Relaxed structures from a DFT study of the etch step HF(g) → F (on 3 Y) + H (on 1 O) (HF splitting its H-F bond, starting over Y and O) on fluorinated bixbyite Y2O3(111), with 3.1 bridging F per nm²

They can include metastable forms, forms that only their symmetry keeps from distorting, and reference structures, such as a clean host or a free molecule. Many lattices were held, and may come from another functional. Learned potentials proposed many of the starting structures, and made any amorphous part.

A slab (13 F, 1 H, 66 O and 48 Y atoms), relaxed in r2SCAN+rVV10 with the first 43 atoms held:
128
Lattice="14.9658 0 0 -7.4829 12.9608 0 0 0 25" pbc="T T F"
F 4.047 0.017 6.001
F 12.923 3.493 6
F 5.474 9.456 6.006
F 0.049 6.609 6.212
F -1.782 9.61 6.212
F 1.732 9.696 6.212
O 3.622 6.319 6.573
O -3.82 6.661 6.574
O 0.197 12.935 6.573
O 10.936 0.109 6.799
O 9.258 3.16 6.781
O 2.113 3.43 6.799
O 5.593 3.358 6.781
O 7.597 6.435 6.781
O 9.4 9.412 6.8
Y -1.973 5.538 7.064
Y 3.67 8.479 7.064
Y -1.698 11.896 7.064
Y 3.773 2.04 7.223
Y 7.346 2.067 7.154
Y 11.31 2.242 7.223
Y 9.499 5.325 7.154
Y 5.602 5.561 7.154
Y 7.366 8.671 7.223
Y 0 8.637 7.348
Y 1.765 5.469 7.401
Y -3.626 8.694 7.401
Y 1.86 11.75 7.402
Y 0.272 2.369 7.498
Y -5.563 11.536 7.499
Y 5.291 12.004 7.497
O 1.866 0.789 7.745
O 13.347 1.215 7.743
O 7.237 10.947 7.746
O 5.519 0.789 8.097
O 11.52 4.381 8.097
O -0.263 4.499 8.07
O 5.409 7.783 8.095
O 3.713 10.479 8.072
O -3.451 10.934 8.072
O -1.658 7.551 8.281
O 1.77 7.746 8.28
O -0.112 10.617 8.281
O 7.583 2.327 9.29
O 5.712 5.225 9.29
O 9.157 5.401 9.289
O 11.052 1.95 9.457
O 3.651 2.409 9.46
O 7.748 8.596 9.46
O 2.038 5.131 9.615
O -4.051 8.632 9.618
O 2.003 12.151 9.622
O 0.259 2.147 9.738
O -5.734 11.659 9.74
O 5.481 12.1 9.738
Y 2.113 0.928 10.087
Y 13.104 1.366 10.108
Y 7.224 10.662 10.114
Y 5.641 1.347 10.18
Y 10.994 4.212 10.186
Y 5.82 7.412 10.185
Y 0.01 4.345 10.342
Y 7.487 4.326 10.348
Y -3.712 10.769 10.335
Y 9.16 1.248 10.421
Y 3.984 4.416 10.444
Y 9.312 7.304 10.44
Y 3.705 10.788 10.351
Y 1.891 7.244 10.501
Y -2.15 7.675 10.485
Y 0.247 10.967 10.506
O -0.262 6.519 10.896
O 1.931 9.471 10.917
O -1.7 9.903 10.913
O 4.046 0 11.016
O -2.012 3.493 11.011
O 5.458 9.466 11.02
O 11.258 6.196 11.147
O 3.968 6.646 11.149
O 7.211 0.112 11.179
O 5.807 3.218 11.372
O 9.281 3.408 11.372
O 7.376 6.335 11.37
O 13.203 0.887 12.339
O 1.672 1.053 12.348
O 7.61 10.991 12.34
O 9.607 0.882 12.503
O 3.47 4.197 12.528
O 9.415 7.872 12.518
O 0.304 4.207 12.594
O -3.913 10.651 12.622
O 3.669 11.104 12.599
O -2.037 7.821 12.735
O 1.719 7.26 12.751
O 0.255 10.829 12.789
Y -1.727 3.22 13.224
Y -0.31 6.439 13.165
Y 2.029 9.44 13.176
Y 5.549 9.843 13.232
Y -1.759 9.906 13.17
Y -3.96 12.896 13.151
Y 7.46 12.953 13.278
Y 7.756 0.04 13.367
Y 3.68 6.346 13.403
Y 11.143 6.594 13.396
Y 9.39 3.1 13.527
Y 5.472 3.3 13.518
Y 7.606 6.589 13.523
Y 11.329 0.171 13.568
Y 1.982 3.109 13.586
Y 9.173 9.703 13.563
O -2.106 5.255 13.817
O 3.967 8.507 13.826
O 7.388 2.2 13.898
O 9.347 5.283 13.89
O 5.733 5.452 13.881
O 3.848 1.894 14.065
O 11.379 2.349 14.052
O 7.258 8.694 14.067
O -1.895 12.185 14.138
F -0.02 8.621 14.275
F -0.034 2.033 14.412
F 5.735 11.902 14.421
F -5.701 11.987 14.419
F 2.266 5.039 14.743
F -4.132 8.546 14.674
F 2.004 12.42 14.744
H -1.992 12.499 15.045
